Relaxed structures from a DFT study of C on Ta's site in Ta2O5 (C2/c)

They can include metastable forms and reference structures, such as a clean host or a free molecule. Learned potentials proposed many of the starting structures, and made any amorphous part.

A periodic cell (CO50Ta19, charge -1), relaxed in HSE06:
70
Lattice="6.4114 -7.3006 0.0282 -7.7548 -2.4335 5.341 -5.068 -7.3006 -5.3974" pbc="T T T"
Ta -0.836 -13.379 -4.136
C 1.984 -12.622 -4.081
O 1.153 -13.62 -4.003
Ta -3.627 -10.936 -3.953
O -1.751 -14.945 -3.388
O -1.785 -10.123 -3.384
O 2.117 -11.892 -3.006
O -4.269 -9.476 -2.847
O -0.847 -12.448 -2.563
O -7.199 -10.007 -2.641
O -0.757 -7.643 -2.561
O -3.326 -11.88 -1.998
O 3.148 -9.449 -2.01
O -3.259 -7 -1.833
Ta -7.84 -8.547 -1.476
Ta -1.515 -6.159 -1.55
Ta -1.416 -10.936 -1.423
O 0.389 -10.314 -1.387
O -6.082 -7.817 -1.431
O -6.04 -12.766 -1.338
Ta -4.291 -8.472 -1.282
O 0.341 -5.454 -1.293
Ta -4.245 -13.363 -1.204
Ta 2.168 -10.975 -1.237
Ta 2.083 -6.069 -1.241
O -8.81 -11.871 -0.791
O -2.448 -9.425 -0.701
O -2.46 -4.527 -0.71
O -2.516 -14.337 -0.64
O 3.986 -6.965 -0.634
O -4.928 -5.177 -0.206
O 1.449 -2.78 -0.164
O -4.945 -9.995 -0.144
O 1.485 -7.567 -0.068
O -7.942 -14.3 0.086
O -1.418 -11.922 0.087
O -7.787 -9.487 0.078
O -1.428 -7.03 0.149
O -1.461 -2.167 0.099
O -5.163 -14.826 0.198
O -10.219 -10.254 0.509
O -3.989 -2.808 0.574
O -3.913 -12.509 0.679
O -3.963 -7.67 0.691
O 2.467 -5.232 0.723
Ta -8.567 -10.982 1.17
Ta -2.121 -8.479 1.205
Ta -2.081 -3.684 1.196
O -6.722 -11.669 1.256
O -0.334 -9.242 1.308
O -6.716 -6.784 1.285
Ta -8.514 -6.127 1.267
Ta -4.988 -10.955 1.406
Ta -4.975 -6.059 1.432
O -0.327 -4.363 1.355
Ta 1.411 -8.561 1.46
O -3.13 -10.066 2.013
O -3.081 -5.226 1.958
O -9.334 -7.574 2.102
O -5.571 -4.617 2.536
O -5.647 -9.519 2.572
O 0.789 -7.131 2.683
O -2.1 -7.607 2.817
O -8.461 -5.072 2.769
O -4.619 -6.995 3.329
O -4.593 -2.126 3.316
Ta -2.76 -10.917 3.891
Ta -2.772 -6.094 3.899
O -0.994 -10.242 4.063
Ta -5.628 -3.618 4.168

A periodic cell (CO50Ta19, charge +3), relaxed in DD-RSH-CAM:
70
Lattice="6.4114 -7.3006 0.0282 -7.7548 -2.4335 5.341 -5.068 -7.3006 -5.3974" pbc="T T T"
Ta -0.822 -13.32 -4.143
Ta -3.608 -10.862 -4.018
O -5.327 -6.591 -3.597
O -1.771 -14.889 -3.394
O -1.78 -10.027 -3.399
O -4.289 -9.466 -2.847
C -4.478 -6.065 -2.832
O 2.024 -12.112 -2.692
O -7.198 -9.972 -2.659
O -0.859 -12.345 -2.609
O -0.906 -7.592 -2.567
O -3.301 -11.746 -2.101
O 3.113 -9.458 -2.068
O -3.685 -6.799 -2.113
Ta -1.374 -10.803 -1.52
Ta -7.864 -8.519 -1.53
Ta -1.408 -6.067 -1.503
Ta -4.171 -13.175 -1.356
O 0.385 -10.225 -1.36
O 0.332 -5.424 -1.394
O -6.034 -12.805 -1.328
O -6.115 -7.858 -1.343
Ta 2.15 -6.082 -1.276
Ta -4.398 -8.645 -1.22
Ta 2.16 -10.884 -1.098
O -2.54 -14.246 -0.746
O -8.87 -11.813 -0.708
O -2.483 -9.36 -0.745
O 3.98 -6.981 -0.675
O -2.452 -4.522 -0.744
O -4.986 -10.105 -0.186
O 1.473 -7.503 -0.11
O -4.945 -5.108 -0.125
O 1.486 -2.555 -0.118
O -7.814 -14.39 0.035
O -1.509 -11.861 0.02
O -7.822 -9.464 0.042
O -1.543 -7.026 0.013
O -1.465 -2.194 0.047
O -4.025 -12.611 0.599
O -3.989 -7.66 0.609
O -3.968 -2.749 0.609
O -10.238 -9.863 0.65
O 2.501 -5.155 0.667
O -10.403 -8.468 0.847
Ta -8.47 -6.021 1.066
Ta -8.478 -10.918 1.161
Ta -2.143 -8.518 1.207
Ta -2.059 -3.675 1.214
O -6.743 -11.63 1.336
O -0.349 -9.141 1.28
O -6.732 -6.727 1.261
O -0.296 -4.314 1.31
Ta -4.966 -11.01 1.448
Ta 1.405 -8.442 1.449
Ta -4.942 -6.111 1.406
O -9.473 -7.848 1.713
O -3.137 -10.083 1.945
O -3.109 -5.184 1.983
O -5.606 -9.5 2.53
O -5.618 -4.589 2.514
O 0.772 -7.049 2.619
O -2.159 -7.532 2.734
O -8.616 -5.173 2.676
O -4.624 -6.956 3.324
O -4.62 -2.073 3.291
Ta -2.759 -10.947 3.879
Ta -2.767 -6.068 3.904
O -1.01 -10.266 3.969
Ta -5.624 -3.6 4.005

A periodic cell (CO50Ta19, charge +2, net moment 1 μB), relaxed in DD-RSH-CAM:
70
Lattice="6.4114 -7.3006 0.0282 -7.7548 -2.4335 5.341 -5.068 -7.3006 -5.3974" pbc="T T T"
Ta -0.811 -13.312 -4.132
Ta -3.592 -10.858 -4.05
O -5.343 -6.581 -3.577
O -1.771 -14.88 -3.364
O -1.79 -10.029 -3.435
O -4.284 -9.449 -2.883
C -4.475 -6.056 -2.82
O 2.048 -12.105 -2.704
O -0.851 -12.332 -2.611
O -7.209 -9.962 -2.639
O -0.954 -7.518 -2.637
O -3.295 -11.745 -2.105
O 3.149 -9.454 -2.063
O -3.7 -6.799 -2.108
Ta -1.379 -10.832 -1.472
Ta -7.889 -8.521 -1.519
Ta -1.342 -5.965 -1.546
O 0.401 -10.224 -1.361
Ta -4.141 -13.174 -1.33
O -6.007 -12.821 -1.296
O -6.134 -7.885 -1.321
Ta 2.194 -6.076 -1.265
O 0.399 -5.4 -1.294
Ta -4.394 -8.651 -1.241
Ta 2.167 -10.873 -1.095
O -2.499 -9.358 -0.765
O -2.582 -14.282 -0.678
O -8.842 -11.843 -0.731
O 3.982 -6.948 -0.656
O -2.438 -4.492 -0.675
O -5.003 -10.108 -0.203
O -4.921 -5.117 -0.155
O 1.464 -2.68 -0.231
O 1.498 -7.512 -0.102
O -7.806 -14.392 0.04
O -1.503 -11.854 0
O -1.564 -7.02 0.004
O -7.937 -9.47 0.059
O -1.458 -2.155 0.065
O -10.386 -10.18 0.497
O -10.82 -8.955 0.497
O -3.997 -12.567 0.624
O -4.001 -7.678 0.586
O -3.968 -2.74 0.614
O 2.51 -5.158 0.685
Ta -8.456 -10.965 1.174
Ta -2.116 -8.449 1.155
O -6.715 -6.727 1.249
Ta -8.505 -6.074 1.202
Ta -2.052 -3.669 1.222
O -0.34 -9.143 1.268
O -0.292 -4.301 1.336
O -6.726 -11.617 1.364
Ta -4.943 -6.125 1.378
Ta -4.918 -10.97 1.452
Ta 1.404 -8.442 1.456
O -3.174 -10.033 1.943
O -3.083 -5.178 1.987
O -9.323 -7.457 2.12
O -5.61 -4.616 2.441
O -5.63 -9.492 2.543
O 0.788 -7.044 2.637
O -2.136 -7.526 2.724
O -8.481 -4.984 2.678
O -4.597 -6.964 3.307
O -4.628 -2.108 3.273
Ta -2.746 -10.918 3.886
Ta -2.746 -6.068 3.899
O -0.999 -10.223 3.983
Ta -5.66 -3.637 3.951

A periodic cell (CO50Ta19, charge +1), relaxed in DD-RSH-CAM:
70
Lattice="6.4114 -7.3006 0.0282 -7.7548 -2.4335 5.341 -5.068 -7.3006 -5.3974" pbc="T T T"
Ta -0.635 -13.38 -4.112
Ta -3.583 -10.923 -4.069
O -5.138 -6.489 -3.767
O -1.731 -14.894 -3.381
O -1.772 -10.094 -3.405
C -4.106 -5.925 -3.118
O -4.249 -9.462 -2.884
O -0.95 -7.501 -2.665
O -0.804 -12.384 -2.603
O 1.981 -12.038 -2.571
O -7.202 -10.001 -2.63
O -3.291 -11.783 -2.109
O 3.118 -9.429 -2.059
O -3.541 -6.751 -2.125
Ta -7.877 -8.54 -1.553
Ta -1.38 -10.824 -1.542
Ta -1.444 -6.057 -1.489
O -6.114 -7.85 -1.42
O 0.334 -5.44 -1.386
Ta -4.159 -13.203 -1.343
O -6.009 -12.852 -1.324
O 0.357 -10.195 -1.338
Ta -4.362 -8.552 -1.304
Ta 2.146 -6.075 -1.225
Ta 2.138 -10.877 -1.114
O -8.772 -11.916 -0.808
O -2.467 -9.37 -0.793
O -2.6 -14.307 -0.677
O -2.458 -4.506 -0.68
O 4.005 -6.987 -0.639
O 1.429 -2.805 -0.272
O -4.965 -10.006 -0.192
O 1.487 -7.533 -0.1
O -4.961 -5.078 -0.079
O -7.811 -14.415 0.045
O -1.528 -11.875 0.007
O -7.865 -9.436 0.043
O -1.527 -7.051 0.002
O -1.462 -2.195 0.065
O -10.273 -10.374 0.427
O -4.023 -12.542 0.586
O -3.961 -7.658 0.579
O 2.521 -5.191 0.676
O -3.952 -2.749 0.652
Ta -8.607 -10.9 1.097
Ta -8.514 -5.998 1.098
Ta -2.171 -8.552 1.19
O -6.785 -6.753 1.238
Ta -2.07 -3.706 1.225
O -6.758 -11.62 1.258
O -0.346 -9.16 1.263
O -10.83 -8.077 1.266
O -0.298 -4.331 1.343
Ta -5.043 -10.97 1.402
Ta -4.989 -6.106 1.421
Ta 1.402 -8.491 1.455
O -3.129 -10.079 1.948
O -9.745 -7.51 1.971
O -3.065 -5.232 1.961
O -5.574 -4.67 2.519
O -5.603 -9.502 2.567
O 0.798 -7.075 2.625
O -2.117 -7.585 2.712
O -8.567 -5.137 2.695
O -4.59 -7.017 3.31
O -4.629 -2.11 3.283
Ta -2.8 -10.956 3.889
Ta -2.752 -6.111 3.889
O -1.027 -10.292 3.973
Ta -5.666 -3.634 4.076

A periodic cell (CO50Ta19, net moment 1 μB), relaxed in DD-RSH-CAM:
70
Lattice="6.4114 -7.3006 0.0282 -7.7548 -2.4335 5.341 -5.068 -7.3006 -5.3974" pbc="T T T"
Ta -0.863 -13.35 -4.158
C 1.963 -12.59 -4.063
O 1.124 -13.559 -4.006
Ta -3.639 -10.928 -3.933
O -1.758 -14.928 -3.353
O -1.781 -10.087 -3.387
O 2.115 -11.882 -2.986
O -4.268 -9.49 -2.82
O -7.241 -9.997 -2.653
O -0.875 -12.419 -2.593
O -0.762 -7.636 -2.602
O -3.336 -11.875 -2.015
O 3.16 -9.453 -2.004
O -3.252 -7.028 -1.827
Ta -1.525 -6.16 -1.566
Ta -7.862 -8.542 -1.48
Ta -1.421 -10.943 -1.413
O 0.383 -10.334 -1.385
O -6.098 -7.878 -1.383
O -6.05 -12.782 -1.345
Ta -4.285 -8.486 -1.273
Ta 2.082 -6.067 -1.254
O 0.34 -5.485 -1.308
Ta -4.254 -13.36 -1.197
Ta 2.166 -10.965 -1.236
O -8.831 -11.866 -0.777
O -2.453 -9.434 -0.684
O -2.469 -4.539 -0.707
O -2.524 -14.337 -0.638
O 3.986 -6.967 -0.627
O -4.914 -5.18 -0.207
O -4.937 -10 -0.123
O 1.498 -7.548 -0.057
O 1.496 -2.654 -0.083
O -7.97 -14.29 0.06
O -1.418 -11.93 0.074
O -7.947 -9.527 0.068
O -1.433 -7.041 0.13
O -1.473 -2.17 0.096
O -5.172 -14.786 0.231
O -10.266 -10.188 0.556
O -3.993 -2.797 0.569
O -3.895 -12.497 0.666
O -3.956 -7.683 0.678
O 2.453 -5.204 0.701
Ta -8.447 -11.059 1.2
Ta -2.084 -8.473 1.195
Ta -2.104 -3.673 1.186
O -6.673 -11.679 1.288
O -0.313 -9.216 1.317
O -6.711 -6.768 1.274
Ta -8.514 -6.124 1.265
O -0.332 -4.316 1.329
Ta -4.905 -10.932 1.424
Ta -4.953 -6.119 1.377
Ta 1.428 -8.531 1.458
O -3.121 -10.062 2.019
O -3.113 -5.211 1.962
O -9.317 -7.56 2.114
O -5.605 -4.642 2.495
O -5.63 -9.529 2.576
O 0.8 -7.129 2.698
O -2.122 -7.584 2.787
O -8.477 -5.063 2.757
O -4.636 -6.986 3.309
O -4.624 -2.146 3.327
Ta -2.761 -10.921 3.904
Ta -2.784 -6.09 3.876
O -0.984 -10.279 4.034
Ta -5.634 -3.673 4.039

A periodic cell (CO50Ta19, charge -1), relaxed in DD-RSH-CAM:
70
Lattice="6.4114 -7.3006 0.0282 -7.7548 -2.4335 5.341 -5.068 -7.3006 -5.3974" pbc="T T T"
Ta -0.858 -13.362 -4.146
C 1.968 -12.608 -4.06
O 1.134 -13.582 -3.994
Ta -3.628 -10.926 -3.948
O -1.754 -14.928 -3.376
O -1.788 -10.116 -3.381
O 2.115 -11.89 -2.985
O -4.256 -9.489 -2.825
O -7.219 -9.993 -2.667
O -0.863 -12.435 -2.58
O -0.78 -7.629 -2.592
O -3.332 -11.889 -2.004
O 3.148 -9.458 -2.014
O -3.253 -7.02 -1.819
Ta -1.522 -6.167 -1.554
Ta -7.846 -8.55 -1.483
Ta -1.419 -10.936 -1.428
O 0.384 -10.335 -1.382
O -6.082 -7.85 -1.427
O -6.037 -12.791 -1.339
Ta -4.293 -8.481 -1.268
O 0.344 -5.491 -1.298
Ta -4.24 -13.364 -1.195
Ta 2.165 -10.973 -1.229
Ta 2.085 -6.076 -1.24
O -8.803 -11.889 -0.792
O -2.444 -9.431 -0.692
O -2.471 -4.537 -0.707
O -2.521 -14.343 -0.631
O 3.99 -6.971 -0.627
O -4.916 -5.166 -0.188
O -4.926 -9.992 -0.121
O 1.501 -7.555 -0.051
O 1.461 -2.776 -0.15
O -7.954 -14.309 0.065
O -1.431 -11.928 0.065
O -7.795 -9.502 0.052
O -1.435 -7.039 0.136
O -1.476 -2.181 0.076
O -5.17 -14.807 0.235
O -10.199 -10.273 0.486
O -3.994 -2.799 0.568
O -3.912 -12.504 0.673
O -3.955 -7.67 0.686
O 2.463 -5.223 0.715
Ta -8.565 -10.986 1.155
Ta -2.119 -8.474 1.2
Ta -2.088 -3.681 1.184
O -6.715 -11.646 1.255
O -0.327 -9.211 1.314
O -6.714 -6.752 1.284
Ta -8.515 -6.121 1.26
O -0.331 -4.33 1.349
Ta -4.978 -10.956 1.417
Ta -4.968 -6.064 1.432
Ta 1.417 -8.552 1.467
O -3.127 -10.059 2.023
O -3.08 -5.22 1.962
O -9.31 -7.551 2.127
O -5.554 -4.633 2.547
O -5.632 -9.533 2.588
O 0.803 -7.136 2.701
O -8.473 -5.053 2.747
O -2.107 -7.597 2.796
O -4.619 -7.003 3.319
O -4.594 -2.136 3.307
Ta -2.761 -10.916 3.888
Ta -2.769 -6.101 3.887
O -0.989 -10.276 4.064
Ta -5.622 -3.629 4.167
